Relaxed structures from a DFT study of these cases:
- MoCl5 adsorbed on a full inhibitor layer of dichlorodimethylsilane (bound by SiMe2Cl2 + H* → SiC2H6Cl* + HCl; 2.8 per nm²) on amorphous SiO2 with 4.1 OH per nm²
- the reaction O-H* + MoCl5 → O-MoCl4* + HCl at a full inhibitor layer of dichlorodimethylsilane (bound by SiMe2Cl2 + H* → SiC2H6Cl* + HCl; 2.8 per nm²) on amorphous SiO2 with 4.1 OH per nm²
- the reaction O-[C2H6ClSi]* + MoCl5 → O-MoCl4* + [C2H6ClSi]Cl at a full inhibitor layer of dichlorodimethylsilane (bound by SiMe2Cl2 + H* → SiC2H6Cl* + HCl; 2.8 per nm²) on amorphous SiO2 with 4.1 OH per nm²
- MoCl5 adsorbed on a full inhibitor layer of dichlorodimethylsilane (bound by SiMe2Cl2 + H* → SiC2H6Cl* + HCl; 2.8 per nm²), less one molecule per cell, on amorphous SiO2 with 4.1 OH per nm²
- the reaction O-H* + MoCl5 → O-MoCl4* + HCl at a full inhibitor layer of dichlorodimethylsilane (bound by SiMe2Cl2 + H* → SiC2H6Cl* + HCl; 2.8 per nm²), less one molecule per cell, on amorphous SiO2 with 4.1 OH per nm²
- the reaction O-[C2H6ClSi]* + MoCl5 → O-MoCl4* + [C2H6ClSi]Cl at a full inhibitor layer of dichlorodimethylsilane (bound by SiMe2Cl2 + H* → SiC2H6Cl* + HCl; 2.8 per nm²), less one molecule per cell, on amorphous SiO2 with 4.1 OH per nm²

They can include metastable forms and reference structures, such as a clean host or a free molecule. Learned potentials proposed many of the starting structures, and made any amorphous part.

A slab (C8Cl9H32MoO60Si33, net moment 1 μB), relaxed in r2SCAN+rVV10 with the first 34 atoms held:
143
Lattice="12.0481 0 0 -0.1842 12.0409 0 0 0 30" pbc="T T F"
H 6.495 8.504 6
H 1.397 2.37 6.221
H 5.891 4.253 6.189
H 11.44 11.547 6.236
O 0.269 11.591 6.618
O 0.771 2.226 6.933
O 8.161 3.645 7.092
H 10.633 4.226 7.212
Si 6.606 3.958 7.436
Si 6.571 8.685 7.449
Si 0.771 0.764 7.654
O 7.192 10.182 7.744
H 2.94 4.14 7.884
Si 9.444 3.98 8.027
O 5.941 2.668 8.148
O 7.549 7.546 8.092
O 5.076 8.57 8.086
O 2.237 0.405 8.21
O 6.488 5.182 8.481
O 9.145 0.083 8.704
O 11.695 0.874 8.784
O 9.067 5.368 8.81
O 3.884 10.753 8.875
O 9.703 2.679 8.951
Si 7.654 6.183 8.968
Si 7.948 10.878 9.001
Si 3.326 0.06 9.346
Si 10.2 1.178 9.301
Si 4.285 9.267 9.312
O 8.806 9.659 9.647
O 2.968 8.441 9.835
O 6.863 11.426 10.101
O 5.329 9.28 10.562
O 2.308 11.819 10.685
Si 3.014 4.304 9.327
O 3.038 5.898 9.468
O 4.472 1.162 9.661
Si 5.358 2.516 9.658
O 4.373 3.74 9.991
O 1.793 3.618 10.142
O 7.295 6.472 10.509
Si 2.861 7.026 10.578
O 6.538 2.648 10.766
O 10.345 1.097 10.903
Si 9.196 9.475 11.216
O 1.407 6.793 11.266
O 11.727 3.29 11.534
O 10.675 10.02 11.489
O 4.126 7.049 11.606
O 9.045 3.182 11.744
Si 1.293 3.322 11.655
O 9.013 7.96 11.734
Si 7.115 11.487 11.722
Si 10.454 2.371 11.909
Si 7.666 7.079 11.949
Si 4.976 8.413 11.933
O 7.928 0.884 12.028
Si 7.604 2.461 11.968
Si 1.99 0.304 12.122
O 8.188 10.363 12.1
O 1.962 1.937 12.197
O 0.3 11.844 12.323
O 6.416 7.96 12.519
O 1.693 4.58 12.638
Si 1.161 6.119 12.721
Si 11.408 10.636 12.787
O 5.931 11.28 12.817
O 3.996 9.288 12.873
O 7.972 5.888 12.985
O 2.72 11.618 13.239
O 11.681 6.123 13.293
O 0.239 9.384 13.321
O 10.754 1.849 13.399
O 7.067 2.847 13.446
H 4.932 4.874 13.632
O 1.907 7.175 13.722
O 10.385 11.278 13.888
Si 3.344 10.305 13.955
Si 1.13 8.487 14.328
Si 10.262 0.745 14.471
Si 8.512 5.637 14.482
Si 5.904 11.403 14.459
O 9.215 4.171 14.588
O 8.704 1.065 14.723
C 4.692 4.629 14.669
Si 7.355 1.964 14.805
H 4.829 3.557 14.814
H 3.636 4.862 14.826
Si 11.242 6.515 14.82
O 6.128 0.91 14.893
O 9.646 6.759 14.853
O 2.264 9.492 14.874
H 10.084 4.11 15.003
O 4.489 10.81 14.952
O 7.065 10.571 15.222
O 0.032 7.818 15.34
O 7.293 5.729 15.524
Cl 4.991 7.589 15.607
O 11.078 0.966 15.841
O 11.601 5.268 15.801
Si 5.688 5.636 15.85
H 11.426 10.122 15.989
O 7.233 2.85 16.147
Cl 1.966 0.819 16.213
H 7.982 3.426 16.334
H 9.21 8.833 16.508
H 7.743 7.883 16.749
Si 7.28 10.298 16.832
Si 0.075 0.308 16.912
C 11.78 10.508 16.944
C 8.28 8.773 17.076
H 0.688 10.036 17.177
H 1.45 3.516 17.326
Si 11.616 5.098 17.444
H 4.975 9.649 17.438
C 5.478 5.218 17.635
Cl 8.419 11.846 17.642
H 1.961 5.165 17.714
H 11.048 10.219 17.701
H 5.246 11.379 17.667
H 5.811 4.196 17.822
C 5.696 10.39 17.779
Cl 10.076 3.764 17.859
C 1.204 4.401 17.916
H 4.431 5.301 17.933
H 10.152 6.99 17.947
H 11.847 7.48 18.018
Cl 2.703 8.062 18.079
H 8.527 8.671 18.135
H 6.062 5.898 18.26
C 11.148 6.68 18.27
C 11.946 0.998 18.615
H 0.182 2.043 18.692
H 5.899 10.235 18.842
H 10.918 0.892 18.966
H 1.261 4.153 18.976
H 0.548 0.418 19.276
H 11.134 6.554 19.354
Cl 2.727 10.969 19.404
Mo 2.234 8.84 20.116
Cl 0.177 9.474 20.695
Cl 1.805 6.679 20.837
Cl 3.976 8.928 21.515

A slab (C8Cl9H32MoO60Si33, net moment 1 μB), relaxed in r2SCAN+rVV10 with the first 34 atoms held:
143
Lattice="12.0481 0 0 -0.1842 12.0409 0 0 0 30" pbc="T T F"
H 6.495 8.504 6
H 1.397 2.37 6.221
H 5.891 4.253 6.189
H 11.44 11.547 6.235
O 0.269 11.591 6.618
O 0.771 2.226 6.933
O 8.161 3.645 7.092
H 10.633 4.226 7.212
Si 6.606 3.958 7.436
Si 6.571 8.685 7.449
Si 0.771 0.764 7.654
O 7.192 10.182 7.744
H 2.94 4.14 7.884
Si 9.444 3.98 8.027
O 5.941 2.668 8.148
O 7.549 7.546 8.092
O 5.076 8.57 8.086
O 2.237 0.405 8.21
O 6.488 5.182 8.481
O 9.145 0.083 8.704
O 11.695 0.874 8.784
O 9.067 5.368 8.81
O 3.884 10.753 8.875
O 9.703 2.679 8.951
Si 7.654 6.183 8.968
Si 7.948 10.878 9.001
Si 3.326 0.06 9.346
Si 10.2 1.178 9.301
Si 4.285 9.267 9.312
O 8.806 9.659 9.647
O 2.968 8.441 9.835
O 6.863 11.426 10.101
O 5.329 9.28 10.562
O 2.308 11.819 10.685
Si 3.015 4.304 9.327
O 3.038 5.899 9.468
O 4.472 1.162 9.661
Si 5.358 2.516 9.658
O 4.373 3.741 9.991
O 1.793 3.619 10.141
O 7.296 6.473 10.509
Si 2.86 7.026 10.577
O 6.538 2.649 10.766
O 10.345 1.096 10.904
Si 9.197 9.476 11.215
O 1.406 6.792 11.265
O 11.728 3.289 11.532
O 10.676 10.023 11.487
O 4.125 7.049 11.606
O 9.046 3.182 11.742
Si 1.294 3.323 11.655
O 9.014 7.961 11.734
Si 7.115 11.487 11.723
Si 10.454 2.372 11.909
Si 7.668 7.079 11.949
Si 4.977 8.413 11.933
O 7.925 0.884 12.029
Si 7.604 2.461 11.968
Si 1.991 0.306 12.121
O 8.189 10.364 12.1
O 1.964 1.939 12.197
O 0.3 11.848 12.322
O 6.416 7.958 12.52
O 1.691 4.58 12.638
Si 1.159 6.119 12.72
Si 11.407 10.64 12.786
O 5.935 11.276 12.821
O 3.997 9.287 12.873
O 7.977 5.889 12.983
O 2.72 11.617 13.237
O 11.681 6.123 13.298
O 0.239 9.388 13.318
O 10.755 1.853 13.399
O 7.07 2.85 13.445
H 4.947 4.929 13.581
O 1.907 7.177 13.717
O 10.385 11.283 13.887
Si 3.345 10.305 13.954
Si 1.129 8.489 14.323
Si 10.265 0.749 14.473
Si 8.514 5.641 14.483
Si 5.905 11.403 14.464
O 9.219 4.176 14.59
C 4.699 4.658 14.609
O 8.706 1.069 14.725
H 4.834 3.583 14.729
Si 7.355 1.966 14.804
H 3.641 4.888 14.765
Si 11.242 6.518 14.825
O 6.128 0.913 14.889
O 9.646 6.765 14.856
O 2.264 9.49 14.873
H 10.084 4.115 15.013
O 4.487 10.812 14.953
O 7.059 10.574 15.239
O 0.036 7.82 15.34
O 7.292 5.732 15.52
Cl 4.993 7.593 15.628
O 11.085 0.971 15.84
O 11.598 5.275 15.811
Si 5.684 5.631 15.828
H 11.361 10.106 15.982
O 7.229 2.854 16.145
Cl 1.971 0.725 16.228
H 7.98 3.422 16.342
H 9.176 8.823 16.545
H 7.695 7.901 16.807
Si 0.056 0.28 16.917
Si 7.262 10.319 16.855
C 11.696 10.489 16.945
C 8.249 8.787 17.118
H 0.576 9.986 17.219
H 1.462 3.525 17.353
Si 11.616 5.102 17.453
H 4.978 9.642 17.467
C 5.452 5.164 17.597
Cl 8.396 11.877 17.65
H 5.69 4.109 17.742
H 1.969 5.184 17.677
H 10.934 10.233 17.684
H 5.197 11.388 17.658
C 5.673 10.414 17.793
Cl 10.098 3.744 17.864
C 1.217 4.426 17.919
H 4.423 5.339 17.916
Cl 2.562 8.237 17.926
H 10.124 6.953 18.026
H 11.803 7.496 18.016
H 6.104 5.762 18.237
H 8.497 8.696 18.178
C 11.144 6.672 18.296
C 11.978 0.976 18.62
H 0.207 2.024 18.681
H 5.882 10.279 18.857
H 10.965 0.861 19.01
H 1.293 4.206 18.985
H 0.607 0.403 19.259
H 11.183 6.554 19.381
Mo 2.679 8.513 20.109
Cl 4.785 7.591 20.269
Cl 0.583 9.473 20.256
Cl 3.505 10.388 21.02
Cl 1.908 6.811 21.356

A slab (C8Cl9H32MoO60Si33, net moment 1 μB), relaxed in r2SCAN+rVV10 with the first 34 atoms held:
143
Lattice="12.0481 0 0 -0.1842 12.0409 0 0 0 30" pbc="T T F"
H 6.495 8.504 6
H 1.397 2.37 6.221
H 5.891 4.253 6.189
H 11.44 11.547 6.235
O 0.269 11.591 6.618
O 0.771 2.226 6.933
O 8.161 3.645 7.092
H 10.633 4.226 7.212
Si 6.606 3.958 7.436
Si 6.571 8.685 7.449
Si 0.771 0.764 7.654
O 7.192 10.182 7.744
H 2.94 4.14 7.884
Si 9.444 3.98 8.027
O 5.941 2.668 8.148
O 7.549 7.546 8.092
O 5.076 8.57 8.086
O 2.237 0.405 8.21
O 6.488 5.182 8.481
O 9.145 0.083 8.704
O 11.695 0.874 8.784
O 9.067 5.368 8.81
O 3.884 10.753 8.875
O 9.703 2.679 8.951
Si 7.654 6.183 8.968
Si 7.948 10.878 9.001
Si 3.326 0.06 9.346
Si 10.2 1.178 9.301
Si 4.285 9.267 9.312
O 8.806 9.659 9.647
O 2.968 8.441 9.835
O 6.863 11.426 10.101
O 5.329 9.28 10.562
O 2.308 11.819 10.685
Si 3.015 4.304 9.327
O 3.039 5.898 9.469
O 4.472 1.162 9.661
Si 5.358 2.516 9.658
O 4.372 3.74 9.991
O 1.793 3.619 10.142
O 7.295 6.472 10.509
Si 2.861 7.027 10.578
O 6.538 2.648 10.767
O 10.345 1.096 10.904
Si 9.195 9.475 11.216
O 1.407 6.792 11.266
O 11.727 3.29 11.534
O 10.675 10.02 11.488
O 4.125 7.049 11.607
O 9.045 3.181 11.744
Si 1.293 3.323 11.655
O 9.012 7.96 11.735
Si 7.115 11.487 11.722
Si 10.454 2.371 11.91
Si 7.666 7.079 11.949
Si 4.976 8.414 11.933
O 7.927 0.884 12.03
Si 7.603 2.46 11.969
Si 1.989 0.305 12.121
O 8.189 10.364 12.1
O 1.962 1.938 12.197
O 0.298 11.847 12.319
O 6.416 7.961 12.518
O 1.692 4.58 12.639
Si 1.161 6.119 12.721
Si 11.407 10.638 12.785
O 5.931 11.278 12.816
O 3.993 9.29 12.87
O 7.97 5.888 12.984
O 2.715 11.619 13.241
O 11.681 6.124 13.294
O 0.243 9.387 13.316
O 10.756 1.849 13.4
O 7.069 2.847 13.447
H 4.936 4.84 13.64
O 1.907 7.175 13.721
O 10.386 11.278 13.889
Si 3.343 10.306 13.954
Si 1.129 8.488 14.324
Si 10.266 0.745 14.473
Si 8.514 5.634 14.479
Si 5.904 11.402 14.458
O 9.221 4.17 14.579
O 8.708 1.067 14.726
C 4.693 4.612 14.681
Si 7.357 1.963 14.806
H 4.825 3.543 14.844
H 3.638 4.853 14.833
Si 11.241 6.516 14.821
O 6.131 0.909 14.892
O 9.645 6.759 14.852
O 2.264 9.491 14.875
H 10.086 4.108 15.002
O 4.488 10.811 14.951
O 7.064 10.567 15.219
O 0.03 7.821 15.338
O 7.297 5.721 15.525
Cl 5.002 7.586 15.569
O 11.086 0.963 15.84
O 11.601 5.272 15.804
Si 5.692 5.634 15.847
H 11.371 10.111 16.026
O 7.232 2.85 16.148
Cl 1.967 0.782 16.265
H 7.987 3.415 16.346
H 9.217 8.833 16.52
H 7.748 7.882 16.738
Si 7.278 10.294 16.83
Si 0.056 0.299 16.934
C 11.751 10.499 16.969
C 8.28 8.771 17.076
H 0.663 10.028 17.177
H 1.441 3.514 17.332
Si 11.605 5.097 17.446
H 4.981 9.623 17.42
C 5.476 5.245 17.638
Cl 8.406 11.847 17.641
H 1.951 5.159 17.727
H 5.229 11.354 17.667
Cl 10.066 3.757 17.848
H 5.825 4.231 17.846
H 11.042 10.213 17.75
C 5.691 10.37 17.772
C 1.191 4.397 17.923
H 4.426 5.312 17.93
Cl 2.67 8.062 17.946
H 10.116 6.953 17.99
H 11.796 7.491 17.996
H 8.514 8.665 18.137
H 6.044 5.944 18.256
C 11.131 6.673 18.278
C 11.912 0.998 18.63
H 0.166 2.039 18.707
H 5.889 10.208 18.834
H 10.878 0.913 18.965
H 1.242 4.144 18.983
H 0.493 0.408 19.302
H 11.16 6.558 19.363
Cl 2.724 10.938 19.539
Mo 2.337 8.727 20.023
Cl 0.286 9.314 20.727
Cl 1.911 6.584 20.783
Cl 4.099 8.786 21.41

A slab (C8Cl9H32MoO60Si33, net moment 1 μB), relaxed in r2SCAN+rVV10 with the first 34 atoms held:
143
Lattice="12.0481 0 0 -0.1842 12.0409 0 0 0 30" pbc="T T F"
H 6.495 8.504 6
H 1.397 2.37 6.221
H 5.891 4.253 6.189
H 11.44 11.547 6.235
O 0.269 11.591 6.618
O 0.771 2.226 6.933
O 8.161 3.645 7.092
H 10.633 4.226 7.212
Si 6.606 3.958 7.436
Si 6.571 8.685 7.449
Si 0.771 0.764 7.654
O 7.192 10.182 7.744
H 2.94 4.14 7.884
Si 9.444 3.98 8.027
O 5.941 2.668 8.148
O 7.549 7.546 8.092
O 5.076 8.57 8.086
O 2.237 0.405 8.21
O 6.488 5.182 8.481
O 9.145 0.083 8.704
O 11.695 0.874 8.784
O 9.067 5.368 8.81
O 3.884 10.753 8.875
O 9.703 2.679 8.951
Si 7.654 6.183 8.968
Si 7.948 10.878 9.001
Si 3.326 0.06 9.346
Si 10.2 1.178 9.301
Si 4.285 9.267 9.312
O 8.806 9.659 9.647
O 2.968 8.441 9.835
O 6.863 11.426 10.101
O 5.329 9.28 10.562
O 2.308 11.819 10.685
Si 3.019 4.314 9.337
O 3.035 5.904 9.503
O 4.483 1.159 9.667
Si 5.374 2.512 9.682
O 4.382 3.737 9.994
O 1.784 3.65 10.156
O 7.279 6.495 10.492
Si 2.833 7.04 10.607
O 10.296 1.05 10.902
O 6.527 2.627 10.866
Si 9.229 9.485 11.198
O 1.378 6.8 11.295
O 10.706 10.054 11.388
O 11.721 3.192 11.543
O 4.104 7.071 11.627
Si 1.285 3.335 11.666
O 9.052 7.966 11.701
Si 7.107 11.43 11.725
O 9.064 3.112 11.917
Si 7.683 7.122 11.91
Si 4.965 8.428 11.94
Si 10.484 2.256 11.959
Si 2.006 0.354 12.108
O 7.929 0.816 12.075
Si 7.595 2.377 12.074
O 8.21 10.339 12.1
O 2.027 1.984 12.191
O 0.283 11.963 12.237
O 6.429 7.98 12.493
H 5.525 4.937 12.623
O 1.574 4.599 12.665
Si 11.505 10.649 12.654
Si 1.043 6.141 12.751
O 3.965 9.335 12.826
O 5.921 11.22 12.809
O 8.044 5.902 12.89
O 0.491 9.457 12.994
O 2.701 11.669 13.243
H 3.902 4.982 13.296
O 11.552 6.157 13.311
O 10.757 1.752 13.457
C 4.923 4.653 13.486
O 7.202 2.684 13.635
H 4.91 3.565 13.569
H 9.305 3.731 13.646
O 1.788 7.168 13.773
O 10.503 11.161 13.831
Si 3.306 10.329 13.929
Si 1.079 8.573 14.222
Si 8.438 5.653 14.426
Si 10.42 0.572 14.536
O 9.336 4.259 14.464
Si 5.924 11.203 14.462
Si 11.148 6.685 14.829
O 2.218 9.532 14.831
O 8.868 0.878 14.89
O 4.452 10.785 14.947
O 6.304 0.671 15.009
Si 7.502 1.733 14.956
O 9.522 6.738 14.963
Si 5.447 5.397 15.097
Cl 4.767 7.35 15.132
O 11.786 8.173 15.053
O 6.985 10.16 15.075
O 7.094 5.507 15.273
H 9.791 3.787 15.67
O 11.329 0.728 15.833
O 11.826 5.746 15.953
Cl 2.148 1.34 16.095
H 3.535 4.515 16.228
O 7.472 2.631 16.323
H 0.138 10.061 16.385
C 4.601 4.52 16.475
H 4.926 3.482 16.562
H 7.819 7.391 16.651
Si 7.315 9.818 16.666
Cl 9.352 10.196 16.8
Si 0.465 0.435 16.93
Cl 10.182 3.476 16.991
Cl 1.972 7.354 17.246
C 7.232 8.081 17.247
H 1.64 10.438 17.23
C 0.578 10.67 17.169
H 6.214 7.709 17.338
H 4.726 5.005 17.442
Si 0.317 6.12 17.481
H 6.054 11.847 17.48
H 5.19 10.314 17.632
H 1.324 3.872 17.683
C 6.169 10.797 17.736
H 10.742 7.942 17.84
Mo 7.926 2.873 18.139
H 0.108 10.367 18.108
H 7.677 8.098 18.247
Cl 7.385 5.103 18.313
Cl 8.725 0.733 18.405
C 0.952 4.636 18.369
C 11.04 7.039 18.377
H 10.159 6.4 18.493
C 0.164 1.177 18.587
H 11.971 2.232 18.583
H 6.464 10.736 18.784
H 0.169 4.201 18.991
H 1.774 4.933 19.022
H 11.396 0.643 19.077
Cl 5.947 2.291 19.071
H 1.07 1.034 19.182
H 11.379 7.333 19.373
Cl 9.269 3.313 19.993

A slab (C8Cl8H31MoO60Si33, net moment 1 μB), relaxed in r2SCAN+rVV10 with the first 34 atoms held:
141
Lattice="12.0481 0 0 -0.1842 12.0409 0 0 0 30" pbc="T T F"
H 6.495 8.504 6
H 1.397 2.37 6.221
H 5.891 4.253 6.189
H 11.44 11.547 6.235
O 0.269 11.591 6.618
O 0.771 2.226 6.933
O 8.161 3.645 7.092
H 10.633 4.226 7.212
Si 6.606 3.958 7.436
Si 6.571 8.685 7.449
Si 0.771 0.764 7.654
O 7.192 10.182 7.744
H 2.94 4.14 7.884
Si 9.444 3.98 8.027
O 5.941 2.668 8.148
O 7.549 7.546 8.092
O 5.076 8.57 8.086
O 2.237 0.405 8.21
O 6.488 5.182 8.481
O 9.145 0.083 8.704
O 11.695 0.874 8.784
O 9.067 5.368 8.81
O 3.884 10.753 8.875
O 9.703 2.679 8.951
Si 7.654 6.183 8.968
Si 7.948 10.878 9.001
Si 3.326 0.06 9.346
Si 10.2 1.178 9.301
Si 4.285 9.267 9.312
O 8.806 9.659 9.647
O 2.968 8.441 9.835
O 6.863 11.426 10.101
O 5.329 9.28 10.562
O 2.308 11.819 10.685
Si 3.013 4.311 9.331
O 3.009 5.901 9.495
O 4.477 1.165 9.668
Si 5.363 2.521 9.668
O 4.38 3.75 9.989
O 1.795 3.611 10.14
O 7.316 6.466 10.515
Si 2.831 7.038 10.602
O 6.537 2.662 10.809
O 10.311 1.057 10.9
Si 9.219 9.483 11.206
O 1.383 6.801 11.305
O 10.696 10.043 11.431
O 11.736 3.225 11.522
O 4.11 7.066 11.611
Si 1.303 3.319 11.656
O 9.04 7.971 11.723
Si 7.111 11.456 11.722
Si 10.493 2.291 11.927
O 9.072 3.136 11.854
Si 7.691 7.097 11.95
Si 4.971 8.421 11.936
O 7.908 0.858 12.042
Si 7.597 2.425 12.011
Si 2.002 0.324 12.117
O 8.211 10.363 12.101
O 2.009 1.955 12.2
O 0.29 11.912 12.268
O 6.424 7.969 12.498
O 1.651 4.58 12.639
Si 11.476 10.634 12.712
H 5.527 5.151 12.794
Si 1.098 6.112 12.757
O 5.932 11.24 12.816
O 3.981 9.302 12.859
O 8.031 5.933 12.996
O 0.413 9.42 13.114
O 2.709 11.631 13.241
O 11.625 6.074 13.348
O 10.793 1.778 13.413
O 7.122 2.778 13.533
H 3.936 5.307 13.529
H 9.34 3.812 13.585
C 4.94 4.912 13.677
H 4.859 3.826 13.758
O 1.849 7.152 13.768
O 10.471 11.2 13.872
Si 3.313 10.303 13.951
Si 1.099 8.52 14.279
Si 10.355 0.651 14.49
O 9.284 4.151 14.488
Si 8.505 5.575 14.508
Si 5.899 11.323 14.46
O 8.779 0.949 14.725
Si 7.441 1.831 14.837
O 6.191 0.822 14.929
Si 11.229 6.539 14.885
O 2.232 9.505 14.867
O 4.465 10.797 14.949
O 9.619 6.65 15.02
O 11.874 8.021 15.155
O 7.037 10.452 15.207
Si 5.559 5.583 15.283
Cl 5.089 7.599 15.428
O 7.202 5.544 15.455
O 11.152 0.84 15.861
O 11.913 5.572 15.984
H 11.51 10.02 16.152
Cl 2.038 0.789 16.259
O 7.423 2.66 16.257
H 3.571 4.8 16.33
H 9.194 8.777 16.49
C 4.625 4.725 16.616
H 4.874 3.664 16.667
Si 7.227 10.192 16.822
H 7.769 7.807 16.867
Si 0.161 0.249 16.967
C 8.299 8.73 17.111
C 11.873 10.457 17.079
Cl 2.078 7.208 17.267
H 0.766 9.972 17.343
Cl 9.92 3.514 17.522
H 1.339 3.597 17.528
Si 0.466 5.905 17.487
H 4.974 9.464 17.488
H 4.732 5.161 17.606
H 5.142 11.221 17.623
Cl 8.363 11.825 17.565
C 5.653 10.268 17.775
H 11.138 10.223 17.855
H 11.006 7.761 18.007
Mo 7.774 2.81 18.059
H 8.601 8.686 18.159
C 1.149 4.378 18.266
C 11.247 6.809 18.484
C 11.99 0.979 18.642
Cl 5.678 1.964 18.597
H 11.973 2.063 18.645
H 10.331 6.22 18.572
Cl 7.258 4.876 18.736
H 2.087 4.598 18.777
H 5.878 10.179 18.841
H 0.444 3.993 19.004
H 11.054 0.62 19.075
H 0.765 0.641 19.277
H 11.626 7.021 19.486
Cl 8.591 1.932 19.983

A slab (C8Cl4H32O60Si33), relaxed in r2SCAN+rVV10 with the first 34 atoms held:
137
Lattice="12.0481 0 0 -0.1842 12.0409 0 0 0 27.5" pbc="T T F"
H 6.495 8.504 6
H 1.397 2.37 6.221
H 5.891 4.253 6.189
H 11.44 11.547 6.235
O 0.269 11.591 6.618
O 0.771 2.226 6.933
O 8.161 3.645 7.092
H 10.633 4.226 7.212
Si 6.606 3.958 7.436
Si 6.571 8.685 7.449
Si 0.771 0.764 7.654
O 7.192 10.182 7.743
H 2.94 4.14 7.884
Si 9.444 3.98 8.027
O 5.941 2.668 8.148
O 7.549 7.546 8.092
O 5.076 8.57 8.086
O 2.237 0.405 8.21
O 6.488 5.182 8.481
O 9.145 0.083 8.704
O 11.695 0.874 8.784
O 9.067 5.368 8.81
O 3.884 10.753 8.875
O 9.703 2.679 8.951
Si 7.654 6.183 8.968
Si 7.948 10.878 9
Si 3.326 0.06 9.347
Si 10.2 1.178 9.301
Si 4.285 9.267 9.312
O 8.806 9.659 9.647
O 2.968 8.441 9.835
O 6.863 11.426 10.101
O 5.329 9.28 10.562
O 2.308 11.819 10.685
Si 3.016 4.306 9.329
O 3.035 5.9 9.473
O 4.478 1.162 9.666
Si 5.362 2.519 9.662
O 4.377 3.742 9.992
O 1.797 3.615 10.143
O 7.301 6.476 10.511
Si 2.856 7.028 10.586
O 6.552 2.668 10.773
O 10.321 1.069 10.902
Si 9.214 9.48 11.21
O 1.407 6.789 11.278
O 11.741 3.243 11.533
O 10.695 10.023 11.468
O 4.13 7.049 11.604
Si 1.31 3.317 11.661
O 9.019 7.968 11.728
Si 7.115 11.468 11.722
O 9.073 3.157 11.838
Si 10.489 2.313 11.923
Si 7.661 7.105 11.949
Si 4.967 8.42 11.934
O 7.901 0.876 12.034
Si 7.596 2.448 11.988
Si 1.998 0.307 12.124
O 8.219 10.378 12.098
O 1.991 1.939 12.2
O 0.298 11.868 12.307
O 6.416 7.993 12.513
O 1.686 4.576 12.639
Si 1.151 6.116 12.738
Si 11.441 10.626 12.767
O 5.942 11.23 12.818
O 3.977 9.286 12.867
O 7.949 5.94 13.01
O 2.717 11.616 13.241
O 11.672 6.12 13.306
O 0.313 9.389 13.25
O 10.773 1.803 13.414
O 7.089 2.839 13.479
H 9.332 3.89 13.609
H 4.982 4.837 13.7
O 1.909 7.164 13.734
O 10.422 11.238 13.892
Si 3.329 10.296 13.959
Si 1.132 8.486 14.317
Si 10.285 0.695 14.488
O 9.285 4.255 14.502
Si 8.513 5.681 14.506
Si 5.903 11.359 14.458
O 8.717 1.011 14.711
C 4.743 4.607 14.741
Si 7.375 1.918 14.81
Si 11.242 6.516 14.845
O 6.144 0.87 14.874
H 4.884 3.538 14.905
H 3.685 4.833 14.898
O 9.648 6.791 14.901
O 2.257 9.49 14.883
O 4.482 10.792 14.951
O -0.008 7.877 15.299
O 7.048 10.536 15.257
O 7.328 5.758 15.581
Cl 4.99 7.578 15.651
O 11.066 0.901 15.876
O 11.699 5.354 15.857
Si 5.726 5.643 15.91
O 7.324 2.852 16.128
H 11.432 10.039 16.119
Cl 1.968 0.72 16.207
H 9.211 8.914 16.613
Si 0.086 0.268 16.947
H 7.592 2.396 16.932
H 7.776 7.921 16.85
Si 7.213 10.302 16.877
C 11.755 10.478 17.061
H 10.349 3.018 17.186
C 8.279 8.833 17.174
H 0.64 9.997 17.36
H 9.304 4.394 17.535
Si 11.615 5.107 17.471
H 4.928 9.581 17.463
C 5.511 5.232 17.696
H 5.121 11.326 17.67
Cl 8.268 11.943 17.679
C 10.249 3.91 17.806
H 10.992 10.245 17.808
C 5.612 10.359 17.799
H 5.867 4.221 17.895
Cl 1.412 4.332 18.001
H 4.457 5.288 17.974
H 10.486 7.205 18.057
H 0.192 7.382 18.173
H 8.515 8.752 18.238
H 6.069 5.93 18.324
C 11.407 6.708 18.374
C 11.966 1.032 18.617
H 0.195 2.083 18.638
H 10.198 3.616 18.855
H 5.813 10.22 18.864
H 10.943 0.919 18.982
H 0.581 0.497 19.302
H 11.349 6.54 19.452
